Crystal record: Hf4RhGa (P4/mmm)

Hf4RhGa was built from Hf4RhIn (P4/mmm; itself a constructed crystal) by replacing In by Ga.

How was it computed?
Our DFT code relaxed the cell in r2SCAN, with our DFT code's soft PAW datasets, plane waves to 500 eV, Gaussian smearing of 0.1 eV. A copy was also relaxed with the hybrid HSE06 (our DFT code).

Computing times, on virtual CPUs of a shared AMD EPYC server
Method | k-points | One run
r2SCAN (our DFT code) | 11×11×3 | 41 s on 1 CPU
TPSS (VASP) | 11×11×3 | not given
HSE06 (our DFT code) | 9×9×3 | 41 s on 6 CPUs
PBEsol+DMFT (w2dynamics) | 12×12×4 | not given
One run is the wall time to compute the 6-atom cell from scratch, at fixed geometry with those k-points, plus any analysis of its bands, orbitals and charges, which differs between methods. DMFT's k-points and times are for primitive cells, which can have fewer atoms, and one run covers its bands and all the iterations of its loop.

The plasma energy is the unscreened one, from the bands' slopes on the Fermi surface, which was sampled on a fine grid of its own, and not on the k-mesh. It is not the plasmon's energy, which is shifted by transitions between bands. Among metals that have been measured, Drude fits to optical data mostly come within 10% of such values for simple and noble metals. They are up to about 40% lower for transition metals and their compounds, and lower still for strongly correlated ones. The mean over directions is a root mean square, and can be far from the value in any one direction: here the values in the basal plane and along c differ by a factor of up to 1.6. Spin-orbit coupling can matter with Hf: in tests on metals with 5d elements, it lowered the plasma energy by 5% typically and 17% at most. The resistivity is only the part that phonons cause in a perfect, ordered crystal, by the Boltzmann equation with harmonic phonons and no thermal expansion. In tests, half of 74 compounds measured 1.1 to 2 times r2SCAN's value, or 1.2 to 2.1 times PBEsol's, in part from their defects. A quarter measured more, carbides often several times as much, and a few about a third less than was computed. Spin-orbit coupling is left out, and can matter with Hf: in tests with Ta, W, Re, Ir and Pt, leaving it out put the resistivity 4 to 36% low. The mean over directions is the inverse of the mean conductivity, and is near a polycrystal's value. HSE06 tends to make a metal's bands too wide and its moments too large, so a GGA is often nearer to measurement.

What does the calculation predict?
Formation energy (eV/atom): r2SCAN gives −0.514, HSE06 gives −0.555
Volume per atom (Å³): r2SCAN gives 19.15, HSE06 gives 19.35
Resistivity from phonons at 300 K (mean over directions), in μΩ cm: r2SCAN gives 24.5
Drude plasma energy (mean over directions), in eV: r2SCAN gives 4.34

It has no band gap in r2SCAN. It has none in HSE06 either. Dynamical mean-field theory (PBEsol+DMFT in w2dynamics; U = 4.5 eV and J = 0.67 eV on Rh d) describes the paramagnet at 600 K. Such results depend on U and J. The paramagnet is a Fermi liquid. It has a mass enhancement of 1.0 and no large unscreened d moment.

What is known of its stability?
At 0 K, r2SCAN finds no imaginary vibration in a supercell of 192 atoms.

Where are the atoms?
The crystal is tetragonal (P4/mmm). Its primitive cell in POSCAR format:
Hf4RhGa
1.0
3.2707 0 0
0 3.2707 0
0 0 10.7383
Rh Ga Hf
1 1 4
Direct
0 0 0
0.5 0.5 0.5
0 0 0.3386
0 0 0.6614
0.5 0.5 0.1525
0.5 0.5 0.8475